Relaxed structures: amorphous SiO2/HfO2 with an oxide layer of 50% C and 50% Ga

Each slab has the added oxide between SiO2 below and HfO2 above. Learned potentials melted, quenched and relaxed it. DFT then relaxed only its middle, for up to 12 steps.

A slab (C4Ga4Hf24O110Si24), relaxed in r2SCAN:
166
Lattice="10.5 0 0 0 10.5 0 0 0 29" pbc="T T F"
O 1.223 1.496 5.096
O 0.797 4.043 5.089
O 8.543 4.627 5.065
O 10.306 6.548 5.087
O 5.775 4.204 5.326
O 3.434 2.932 5.38
O 0.224 9.252 5.425
Si 10.056 5 5.569
Si 1.808 2.898 5.705
Si 1.114 0.074 5.878
Si 7.151 4.893 5.889
O 6.842 6.506 5.921
O 2.092 7.518 5.917
O 2.669 10.062 5.931
Si 0.482 7.724 5.969
O 4.549 8.046 6.227
Si 4.738 3.371 6.283
Si 3.081 8.616 6.565
Si 5.918 7.465 6.858
O 5.706 2.26 7.053
O 0.391 0.531 7.246
O 10.038 4.964 7.201
O 1.788 3.089 7.343
O 7.397 4.171 7.336
O 6.677 8.809 7.34
O 8.363 1.619 7.431
O 4.088 4.281 7.479
O 0.072 7.45 7.545
Si 7.131 2.637 7.82
Si 9.507 0.617 8.053
O 2.691 8.867 8.13
Si 2.647 4.184 8.215
O 1.87 5.605 8.205
Si 0.286 5.98 8.225
O 5.611 6.534 8.15
O 8.942 9.605 8.158
O 4.58 0.354 8.727
Si 7.537 9.067 8.686
Si 3.355 9.879 9.219
O 6.577 2.24 9.352
Si 6.598 6.431 9.489
O 9.66 1.066 9.594
O 7.682 5.245 9.614
O 7.556 7.738 9.561
O 6.944 10.207 9.637
Si 5.81 0.831 9.717
O 2.941 3.736 9.722
O 10.088 5.899 9.657
O 2.264 0.413 9.85
O 9.554 3.52 10.398
O 3.981 9 10.457
Si 8.989 5.052 10.662
O 5.682 6.396 10.842
Si 9.762 2.006 10.868
O 5.23 0.668 11.255
Si 3.252 3.784 11.293
Si 2.173 1.025 11.355
O 0.68 1.554 11.538
O 4.757 4.179 11.71
O 3.079 2.279 11.792
Si 4.324 9.893 11.786
O 2.092 4.7 11.989
O 7.516 4.834 12.004
Si 5.968 5.247 11.977
O 9.928 5.52 12.021
O 8.818 1.868 12.198
O 2.845 10.383 12.326
O 8.139 9.421 12.508
Si 0.667 4.853 12.745
O 5.131 9.09 12.922
C 7.651 10.091 13.299
O 0.199 3.477 13.457
O 5.507 5.891 13.485
Si 9.557 2.305 13.602
O 2.923 7.313 13.714
Ga 4.819 7.572 13.757
O 1.191 5.943 13.958
O 8.477 6.804 13.962
O 7.136 0.208 14.159
O 10.208 0.922 14.166
C 2.455 6.228 14.175
O 8.448 2.884 14.618
C 7.872 6.039 14.577
O 0.557 8.749 14.713
O 3.136 5.441 14.906
O 2.956 0.482 15.339
O 5.465 2.402 15.346
O 7.292 5.323 15.302
Hf 1.04 0.522 15.539
Ga 7.204 1.962 15.457
C 10.455 8.091 15.464
O 5.406 7.475 15.568
Hf 5.018 5.352 15.921
Ga 4.37 1.209 16.111
O 0.896 2.325 16.204
O 9.857 7.46 16.216
O 7.81 1.126 16.921
O 3.615 4.138 16.933
O 0.613 9.968 17.201
O 5.246 10.424 17.157
O 6.15 4.192 17.274
Hf 1.694 3.594 17.357
Hf 5.605 8.445 17.412
O 0.607 5.202 17.474
O 4.501 6.396 17.579
O 3.698 1.857 17.952
O 7.666 6.085 18.113
O 7.447 9.041 18.143
O 3.838 8.83 18.371
Hf 4.74 3.589 18.544
Hf 7.53 0.745 18.759
Hf 7.584 4.194 18.897
Hf 4.051 0.202 19.04
O 6.259 2.39 19.008
O 1.284 2.732 19.049
Hf 0.612 9.291 18.979
O 8.793 2.506 19.108
O 1.809 7.646 19.097
Hf 0.516 6.051 19.212
Hf 3.765 6.962 19.329
O 9.779 7.767 19.268
Hf 7.741 7.458 19.415
O 5.721 7.638 19.443
O 9.526 0.075 19.654
Ga 10.396 1.866 19.686
O 2.483 5.236 19.675
O 5.805 4.844 19.799
O 9.283 5.08 19.822
O 2.169 10.36 19.787
O 5.847 10.411 19.802
O 0.548 1.177 21.39
O 4.054 1.174 21.384
O 7.56 1.174 21.385
O 0.558 6.429 21.398
O 4.064 6.429 21.39
O 7.559 6.427 21.394
O 0.555 3.903 21.588
O 4.058 3.9 21.575
O 7.558 3.899 21.584
O 0.553 9.149 21.59
O 4.054 9.149 21.584
O 7.558 9.146 21.586
Hf 2.309 5.019 21.874
Hf 5.808 5.018 21.872
Hf 9.306 5.019 21.88
Hf 2.304 10.266 21.873
Hf 5.807 10.262 21.867
Hf 9.304 10.266 21.874
Hf 0.554 2.431 22.974
Hf 4.056 2.431 22.966
Hf 7.555 2.426 22.971
Hf 0.555 7.682 22.984
Hf 4.057 7.68 22.977
Hf 7.556 7.679 22.98
O 2.304 1.139 23.341
O 5.807 1.135 23.336
O 9.302 1.136 23.347
O 2.314 6.387 23.349
O 5.807 6.385 23.35
O 2.309 3.579 23.396
O 5.803 3.577 23.397
O 9.304 3.578 23.404
O 9.305 6.386 23.356
O 2.305 8.83 23.404
O 5.806 8.828 23.4
O 9.304 8.83 23.408

A slab (C4Ga4Hf24O110Si24), relaxed in r2SCAN:
166
Lattice="10.5 0 0 0 10.5 0 0 0 29" pbc="T T F"
O 4.267 8.167 5.036
O 5.078 5.465 5.09
O 4.216 2.88 5.164
O 3.462 0.288 5.279
O 9.48 2.924 5.476
O 6.843 3.628 5.529
O 1.594 2.156 5.558
Si 5.203 6.975 5.715
O 1.657 8.867 5.675
Si 3.172 1.799 5.835
Si 5.261 3.991 5.79
O 6.788 7.422 5.818
Si 3.259 9.254 5.786
O 10.28 0.239 5.911
O 8.656 5.58 5.999
O 9.494 8.159 6.047
Si 0.085 1.847 6.107
Si 8.335 3.964 6.103
Si 0.212 9.227 6.399
Si 8.275 7.118 6.479
O 4.516 6.729 7.155
O 3.427 1.845 7.446
O 4.916 3.97 7.402
O 3.715 9.208 7.357
O 0.013 2.103 7.709
O 8.313 3.641 7.684
O 0.502 9.185 8.017
O 8.092 7.309 8.1
Si 3.869 7.798 8.155
Si 4.4 2.756 8.375
Si 9.313 2.744 8.577
O 2.362 7.375 8.582
O 5.733 1.923 8.77
Si 1.104 8.228 9.131
O 8.286 1.621 9.244
O 10.375 7.276 9.545
O 4.754 7.928 9.549
Si 8.76 7.427 9.584
O 3.717 3.09 9.748
Si 6.839 1.918 9.93
O 9.857 3.48 9.902
O 3.888 5.684 10.027
O 1.615 4.429 10.22
O 1.532 9.247 10.294
O 8.342 6.168 10.521
O 8.296 8.756 10.45
Si 3.185 4.356 10.551
O 6.87 3.307 10.801
Si 0.641 3.315 10.854
Si 4.364 6.993 10.864
O 6.32 0.796 10.978
O 1.173 1.801 11.06
O 3.812 10.276 11.166
Si 2.582 9.261 11.5
O 3.159 7.765 11.662
Si 5.274 10.437 11.842
O 6.013 8.976 11.875
Si 7.639 8.893 11.956
O 3.419 4.098 12.107
Si 8.634 6.154 12.115
O 5.166 6.352 12.121
Si 7.212 3.465 12.389
O 0.434 3.751 12.41
O 10.191 6.232 12.614
Ga 1.288 1.123 12.709
O 8.185 2.204 12.749
O 8.104 4.782 12.691
O 7.97 7.502 12.736
O 1.813 9.805 12.805
O 8.131 10.113 12.892
O 5.101 0.489 13.348
O 5.899 3.72 13.29
Si 0.586 5.079 13.295
Hf 4.428 5.027 13.468
O 10.289 0.692 13.747
Si 8.66 0.959 13.657
O 2.019 5.678 13.715
O 2.183 1.258 14.347
Ga 3.861 0.558 14.605
O 10.417 4.357 14.702
O 6.114 6.232 14.663
O 3.793 3.532 14.786
C 6.053 7.348 14.94
O 0.947 8.158 15.077
O 8.332 1.348 15.182
O 8.914 6.513 15.217
C 8.887 7.668 15.203
O 6.039 8.446 15.218
O 8.835 8.835 15.199
Hf 1.102 10.067 15.165
Ga 2.068 6.78 15.296
O 3.206 9.642 15.645
O 3.753 6.143 15.659
C 4.399 3.078 15.766
C 0.328 4.511 15.93
O 4.439 1.769 15.969
O 0.936 5.551 16.314
O 4.883 3.734 16.738
O 0.089 3.579 16.765
O 10.422 10.474 16.792
Hf 9.014 1.937 16.959
O 7.783 3.362 17.329
O 2.31 7.438 17.465
O 2.377 0.532 17.607
O 8.03 7.747 17.551
O 7.956 0.31 17.686
Hf 3.797 5.732 17.681
Hf 3.552 9.171 17.66
Ga 9.008 9.274 17.706
O 2.662 3.852 17.812
O 4.913 7.738 18.046
Hf 3.772 2.053 18.094
O 4.866 0.106 18.222
O 5.535 5.399 18.579
O 10.462 2.063 18.766
Hf 1.037 0.336 19.05
Hf 1.034 3.824 19.008
Hf 6.87 3.886 19.004
O 0.11 5.57 19.02
Hf 6.737 7.26 18.956
O 10.404 9.019 18.959
O 5.379 2.4 19.142
Hf 1.126 7.243 19.131
Hf 6.596 0.542 19.163
O 2.668 5.826 19.51
O 2.487 9.17 19.482
O 2.433 2.053 19.618
O 7.83 2.115 19.646
O 7.806 5.619 19.596
O 7.382 9.163 19.619
O 1.311 0.392 21.205
O 6.561 0.389 21.206
O 1.311 3.89 21.207
O 6.559 3.891 21.207
O 1.311 7.391 21.204
O 6.562 7.387 21.205
O 3.839 0.391 21.406
O 9.091 0.388 21.405
O 3.839 3.894 21.405
O 9.089 3.885 21.406
O 3.84 7.391 21.404
O 9.09 7.388 21.403
Hf 2.729 2.142 21.69
Hf 7.978 2.137 21.691
Hf 2.728 5.643 21.69
Hf 7.979 5.638 21.69
Hf 2.729 9.14 21.69
Hf 7.979 9.139 21.69
Hf 0.067 0.386 22.793
Hf 5.314 0.389 22.793
Hf 0.065 3.886 22.793
Hf 5.314 3.891 22.794
Hf 0.064 7.387 22.791
Hf 5.316 7.389 22.792
O 1.363 2.138 23.163
O 4.169 2.143 23.218
O 6.609 2.139 23.162
O 9.421 2.136 23.218
O 1.363 5.641 23.164
O 4.171 5.643 23.217
O 6.613 5.642 23.165
O 9.422 5.637 23.215
O 1.363 9.139 23.163
O 4.171 9.139 23.217
O 6.611 9.142 23.162
O 9.421 9.137 23.217

A slab (C4Ga4Hf24O110Si24), relaxed in r2SCAN:
166
Lattice="10.5 0 0 0 10.5 0 0 0 30" pbc="T T F"
O 6.141 0.869 5.442
O 5.346 5.989 5.621
O 4.824 8.987 5.563
O 8.602 1.873 5.729
O 6.362 3.542 5.669
O 3.577 0.885 6.063
Si 7.016 2.098 6.069
Si 4.957 0.007 6.17
O 0.947 1.643 6.203
O 10.083 3.88 6.192
Si 5.143 7.518 6.23
O 1.465 5.712 6.297
O 9.335 6.486 6.253
Si 9.977 2.309 6.538
Si 5.979 4.816 6.599
Si 10.425 5.354 6.749
O 6.708 7.78 6.711
Si 2.174 0.802 6.883
O 1.809 9.721 6.855
Si 7.979 6.825 7.129
O 3.753 7.246 7.093
O 7.331 5.355 7.318
Si 2.366 6.455 7.447
O 6.782 2.084 7.682
O 5.356 10.391 7.768
O 5.014 4.557 7.879
O 1.222 7.476 7.993
O 9.706 1.882 8.085
Si 1.21 9.049 8.202
O 10.347 5.186 8.364
O 8.545 7.534 8.448
Si 6.513 0.741 8.539
O 2.41 1.189 8.479
O 10.334 9.829 8.478
O 2.702 5.34 8.574
O 7.905 10.429 8.557
Si 9.359 0.531 8.919
Si 4.13 4.897 9.195
O 2.184 9.278 9.467
Si 2.55 0.294 9.884
Si 0.176 5.358 9.929
O 6.115 1.349 9.953
O 4.53 6.244 10.042
Si 8.333 7.23 10.02
O 4.005 3.671 10.228
O 7.005 6.396 10.413
O 9.421 0.851 10.498
O 0.337 3.845 10.485
O 9.428 6.184 10.531
O 3.978 0.16 10.599
O 1.313 6.232 10.812
O 8.381 8.685 10.754
O 5.89 8.594 10.875
O 1.471 0.775 10.993
Si 5.611 6.991 10.972
Si 5.298 0.852 11.24
Si 0.009 0.828 11.695
Si 3.865 3.355 11.837
Si 7.168 9.169 11.773
Si 0.722 3.55 12.042
O 6.462 0.096 12.11
O 4.699 2.012 12.159
O 2.295 3.258 12.189
O 7.551 3.958 12.362
Si 0.875 6.378 12.386
O 10.431 2.227 12.533
O 5.355 6.95 12.559
O 10.204 10.137 12.731
O 4.537 4.415 12.791
O 0.285 4.91 12.838
O 10.374 7.533 12.9
O 7.945 8.771 13.171
O 2.257 6.527 13.283
C 7.255 4.428 13.378
Ga 4.124 6.017 13.402
Si 9.567 8.836 13.487
O 6.993 4.897 14.411
O 3.627 9.89 14.527
O 8.21 2.043 14.732
Ga 1.954 6.003 15.108
O 9.768 8.966 15.086
O 3.859 5.98 15.222
C 9.139 2.183 15.394
O 1.454 4.298 15.384
C 3.918 10.235 15.59
O 10.071 2.281 16.094
O 1.455 7.375 16.085
O 4.513 2.892 16.206
O 6.952 10.2 16.234
Ga 4.157 4.648 16.403
O 4.234 0.065 16.664
Hf 0.342 8.707 16.791
C 7.854 9.959 16.901
O 1.502 10.203 17.048
Hf 0.874 3.924 17.202
O 9.824 5.082 17.302
O 5.683 4.83 17.487
O 2.651 4.899 17.646
O 8.771 9.716 17.592
Hf 5.484 2.72 17.919
O 7.259 2.035 18.449
O 1.186 2.327 18.489
O 0.14 7.668 18.642
Hf 2.396 0.46 18.684
O 7.664 7.053 18.832
O 4.02 1.82 18.89
Hf 9.403 5.924 19.058
O 4.305 6.575 19.197
O 3.402 9.367 19.245
Hf 6.18 5.64 19.264
O 0.582 4.743 19.578
Hf 2.517 5.638 19.559
O 8.001 4.589 19.741
O 5.571 3.783 19.831
O 0.987 10.3 19.848
O 5.997 9.295 20.229
Hf 7.564 2.653 20.329
Hf 0.892 2.832 20.443
Hf 4.352 8.229 20.443
Hf 7.631 8.309 20.531
Hf 0.375 8.604 20.514
O 2.854 4.059 20.551
O 9.144 9.505 20.611
Ga 4.195 2.603 20.668
O 9.495 2.14 20.808
O 9.462 6.899 20.935
O 2.301 7.189 20.873
O 2.467 1.621 20.962
O 5.915 1.68 21.047
O 6.049 6.795 21
O 0.687 2.901 22.613
O 4.181 2.904 22.611
O 7.689 2.901 22.61
O 0.686 8.15 22.608
O 4.181 8.153 22.608
O 7.689 8.151 22.606
O 0.69 0.374 22.803
O 4.189 0.378 22.802
O 7.69 0.376 22.804
O 0.692 5.623 22.804
O 4.189 5.627 22.803
O 7.691 5.625 22.798
Hf 2.439 1.495 23.096
Hf 5.94 1.493 23.094
Hf 9.441 1.492 23.096
Hf 2.439 6.744 23.094
Hf 5.941 6.743 23.089
Hf 9.442 6.742 23.091
Hf 0.69 4.157 24.197
Hf 4.189 4.16 24.194
Hf 7.691 4.159 24.191
Hf 0.689 9.406 24.193
Hf 4.188 9.409 24.192
Hf 7.69 9.405 24.191
O 2.44 0.059 24.622
O 5.939 0.057 24.621
O 9.44 0.055 24.622
O 2.438 2.868 24.568
O 5.939 2.868 24.562
O 9.44 2.865 24.566
O 2.442 5.31 24.624
O 5.942 5.308 24.618
O 9.439 5.308 24.62
O 2.437 8.117 24.564
O 5.939 8.117 24.557
O 9.439 8.114 24.56

A slab (C4Ga4Hf24O110Si24), relaxed in r2SCAN:
166
Lattice="10.5 0 0 0 10.5 0 0 0 30" pbc="T T F"
O 1.266 4.502 5.48
O 0.423 7.21 5.589
O 9.204 5.132 5.657
O 2.024 1.841 5.806
O 6.231 4.824 5.845
O 7.524 7.031 5.914
O 1.295 9.807 5.874
Si 0.225 5.643 6.045
O 9.134 9.117 6.028
O 6.347 9.361 5.995
O 3.734 3.728 6.189
Si 2.143 3.384 6.309
Si 7.704 5.474 6.252
Si 0.193 8.676 6.314
O 3.873 10.435 6.397
Si 2.305 0.413 6.539
Si 7.675 8.526 6.476
Si 4.957 4.532 6.874
Si 5.14 9.681 7.071
O 4.251 5.845 7.512
O 0.579 5.734 7.639
O 7.866 5.01 7.8
O 4.654 8.32 7.81
O 1.551 3.405 7.851
O 0.396 8.59 7.905
O 2.048 0.667 8.123
O 5.615 3.677 8.091
O 7.579 8.41 8.101
O 5.914 10.472 8.272
O 7.849 2.363 8.54
Si 7.139 3.821 8.62
Si 4.088 7.032 8.6
Si 1.022 4.642 8.763
O 2.556 7.418 8.95
Si 7.001 9.549 9.095
Si 1.189 8.236 9.253
O 8.25 10.499 9.506
Si 1.903 0.567 9.755
O 10.232 4.68 9.76
O 2.259 4.936 9.79
Si 7.827 1.499 9.891
O 4.894 6.621 9.937
O 1.762 9.49 10.068
O 7.161 4.282 10.165
O 0.188 7.356 10.154
O 3.191 1.3 10.44
O 6.458 8.887 10.449
O 6.354 1.483 10.596
O 0.658 1.127 10.672
Si 10.206 5.966 10.805
O 8.822 2.18 10.918
O 8.682 6.188 11.28
Si 2.245 4.936 11.428
Si 7.559 5.039 11.524
Si 4.884 6.463 11.549
Si 3.111 1.982 11.935
O 2.414 3.434 11.93
O 0.827 5.565 11.927
O 3.488 5.798 12.005
O 6.152 5.596 12.077
Si 6.215 8.958 12.051
Si 5.962 1.355 12.173
Si 0.53 0.94 12.325
O 5.061 7.859 12.33
O 4.621 2.209 12.482
Si 8.655 2.532 12.482
O 5.535 10.343 12.485
O 8.252 4.088 12.636
O 2.093 1.067 12.829
O 7.582 8.776 12.89
O 10.317 10.09 12.884
O 7.313 1.739 12.992
O 10.156 2.182 12.97
Hf 8.982 9.296 14.165
C 4.571 5.137 14.834
O 4.869 6.272 14.764
O 9.992 7.58 14.762
O 8.905 0.92 14.858
O 4.255 4.038 14.906
O 5.746 0.843 15.418
C 9.821 0.782 15.714
O 7.662 8.638 15.747
O 9.835 5.661 15.856
C 9.99 6.931 15.874
O 0.128 1.661 16.145
O 4.943 9.304 16.064
O 9.937 10.024 16.129
C 5.14 0.154 16.169
Hf 6.16 7.415 16.389
O 7.061 5.723 16.498
O 10.128 7.566 16.998
Ga 8.598 4.912 17.077
O 1.855 9.952 17.226
O 4.431 0.55 17.252
O 4.347 7.168 17.456
Hf 8.484 9.33 17.553
Ga 1.014 0.979 17.719
O 8.564 3.241 17.673
Hf 3.514 9.144 17.669
O 7.313 0.298 17.871
O 6.927 7.956 18.171
O 1.671 5.734 18.488
O 9.882 0.718 18.613
O 2.375 1.877 18.702
O 8.942 5.837 18.727
Hf 7.807 1.917 18.907
O 5.764 2.356 19.048
O 2.428 7.974 19.002
Ga 4.249 1.268 19.095
Hf 3.533 6.09 19.07
Hf 0.432 7.221 19.111
O 5.672 5.411 19.338
Ga 7.163 6.54 19.307
O 9.286 8.67 19.267
O 3.914 9.957 19.535
O 3.555 4.236 20.039
O 0.319 3.602 20.193
O 7.601 3.593 20.384
Hf 9.811 10.303 20.447
Hf 2.069 2.829 20.475
Hf 5.563 3.758 20.537
Hf 9.295 4.781 20.501
O 0.859 8.867 20.625
O 8.099 0.921 20.688
O 0.278 6.287 20.824
O 3.866 7.067 20.846
O 4.051 1.87 20.913
Hf 2.791 8.826 20.851
O 0.807 1.125 20.962
O 7.799 6.353 20.965
O 5.887 5.049 22.522
O 2.383 5.058 22.519
O 9.383 5.053 22.519
O 2.378 10.304 22.519
O 5.885 10.3 22.524
O 9.375 10.303 22.522
O 2.384 2.328 22.72
O 5.884 2.325 22.727
O 9.382 2.328 22.723
O 2.381 7.58 22.705
O 5.88 7.574 22.712
O 9.379 7.577 22.709
Hf 0.63 1.214 23.008
Hf 4.131 1.214 23.015
Hf 7.632 1.211 23.016
Hf 0.63 6.463 22.997
Hf 4.129 6.461 23.003
Hf 7.631 6.458 23.003
Hf 2.384 3.799 24.105
Hf 5.885 3.796 24.109
Hf 9.385 3.799 24.107
Hf 2.38 9.044 24.098
Hf 5.882 9.041 24.103
Hf 9.38 9.042 24.101
O 0.635 2.648 24.536
O 4.133 2.647 24.541
O 7.635 2.646 24.544
O 0.632 5.088 24.47
O 4.131 5.087 24.474
O 7.635 5.086 24.477
O 0.631 7.892 24.524
O 4.128 7.892 24.529
O 7.63 7.89 24.529
O 0.626 10.333 24.473
O 4.126 10.332 24.477
O 7.629 10.33 24.482

A slab (C4Ga4Hf24O110Si24), relaxed in r2SCAN:
166
Lattice="10.5 0 0 0 10.5 0 0 0 30" pbc="T T F"
O 4.432 2.27 5.452
O 1.666 3.479 5.569
O 6.175 0.134 5.737
O 9.395 3.806 5.796
O 7.003 2.709 5.87
O 8.606 9.774 6.121
Si 5.783 1.675 6.179
Si 3.135 2.977 6.185
O 7.207 5.324 6.412
O 6.801 7.912 6.394
O 0.163 8.031 6.444
Si 0.353 3.848 6.52
Si 7.929 3.869 6.522
Si 7.053 9.508 6.563
O 0.58 0.2 6.677
O 3.737 4.37 6.75
O 2.503 6.864 6.897
Si 10.016 9.482 6.86
O 0.433 5.36 7.137
O 2.725 1.775 7.19
Si 6.63 6.561 7.299
Si 0.928 6.899 7.35
Si 3.577 5.791 7.496
O 5.041 6.431 7.587
Si 1.262 1.297 7.68
O 0.365 2.667 7.667
O 5.627 1.62 7.813
O 8.175 3.65 8.109
O 6.676 9.743 8.136
O 9.646 9.429 8.428
O 7.392 6.573 8.743
Si 6.426 0.661 8.871
O 2.892 5.455 8.927
O 0.65 7.372 8.905
O 1.536 0.612 9.109
O 7.923 1.244 9.134
Si 8.178 2.828 9.492
Si 10.098 8.432 9.611
O 6.827 3.402 10.234
O 9.388 5.448 10.231
Si 8.086 6.405 10.175
O 2.886 9.115 10.195
O 5.694 0.325 10.251
O 9.588 2.97 10.308
O 8.819 7.853 10.432
Si 1.709 10.219 10.41
Si 2.895 5.21 10.539
O 0.376 9.344 10.709
O 1.396 4.535 10.924
O 4.391 4.536 10.924
Si 10.205 4.306 11.083
O 6.84 5.904 11.093
Si 6.043 4.446 11.239
O 2.97 6.657 11.309
Si 3.457 8.171 11.401
O 5.063 8.435 11.375
Si 5.695 9.932 11.595
O 2.081 0.61 11.729
O 7.083 9.729 12.36
O 4.663 0.289 12.526
O 9.635 4.326 12.598
O 6.404 3.957 12.717
Si 3.106 0.012 12.835
O 2.894 8.883 12.796
O 8.696 1.804 13.026
O 0.067 7.312 12.962
C 10.2 8.391 13.086
Ga 8.186 0.205 13.34
Ga 8.097 3.494 13.305
O 9.847 9.502 13.25
C 6.429 6.764 14.028
O 7.58 6.928 13.957
O 5.277 6.628 14.133
O 2.92 0.714 14.285
O 1.436 3.383 14.895
O 2.061 6.662 14.9
O 5.019 2.455 15.026
O 7.544 3.536 15.099
O 8.063 10.233 15.196
Si 4.126 1.144 15.297
C 0.614 4.092 15.331
O 5.174 10.379 15.407
C 2.673 7.208 15.705
O 10.32 4.81 15.796
Si 6.347 2.896 15.898
O 0.652 9.731 15.931
Si 6.651 10.329 16.093
O 3.31 7.755 16.527
Ga 9.516 10.323 16.544
Ga 1.449 0.715 16.57
O 3.19 1.424 16.632
O 6.827 1.392 16.636
O 10.287 1.591 16.771
O 6.827 9.029 16.995
O 5.918 3.589 17.299
O 9.247 9.332 18.118
O 1.521 3.509 18.436
O 1.589 0.97 18.509
O 8.605 3.722 18.465
O 1.52 6.381 18.526
O 5.063 6.486 18.499
O 8.516 1.218 18.627
O 8.515 6.71 18.558
Hf 6.662 7.801 18.577
O 1.599 8.857 18.581
O 4.857 8.993 18.591
O 5.053 1.383 18.704
Hf 3.203 2.263 18.707
Hf 6.904 2.446 18.725
Hf 10.227 2.486 18.742
Hf 10.377 7.733 18.876
Hf 3.283 7.771 18.941
O 3.561 3.953 19.789
Hf 1.572 4.982 19.937
Hf 8.549 5.155 19.958
O 6.935 9.196 19.987
Hf 8.635 10.336 20.043
O 6.678 3.968 20.061
Hf 5.116 5.236 20.084
Hf 1.541 10.225 20.119
Hf 5.081 10.368 20.059
O 10.308 3.987 20.231
O 10.343 1.21 20.446
O 10.284 9.092 20.407
O 3.288 9.169 20.45
O 3.212 1.226 20.47
O 6.824 1.179 20.524
O 3.298 6.432 20.506
O 10.293 6.448 20.476
O 6.793 6.5 20.489
O 1.554 0.057 22.16
O 5.055 0.061 22.16
O 8.562 0.057 22.161
O 1.553 5.307 22.161
O 5.052 5.309 22.159
O 8.562 5.308 22.161
O 1.553 2.585 22.356
O 5.05 2.588 22.353
O 8.551 2.585 22.358
O 1.55 7.835 22.36
O 5.05 7.837 22.356
O 8.547 7.834 22.359
Hf 3.301 1.474 22.643
Hf 6.8 1.475 22.645
Hf 10.302 1.472 22.644
Hf 3.299 6.724 22.645
Hf 6.798 6.724 22.646
Hf 10.299 6.722 22.646
Hf 1.553 4.059 23.745
Hf 5.051 4.059 23.744
Hf 8.554 4.059 23.745
Hf 1.551 9.309 23.746
Hf 5.051 9.31 23.745
Hf 8.551 9.308 23.745
O 3.3 0.104 24.116
O 6.803 0.104 24.115
O 10.303 0.102 24.118
O 3.301 5.355 24.118
O 6.802 5.353 24.115
O 10.303 5.353 24.12
O 3.303 2.913 24.17
O 6.799 2.914 24.169
O 10.303 2.913 24.168
O 3.301 8.164 24.171
O 6.797 8.163 24.173
O 10.298 8.162 24.17
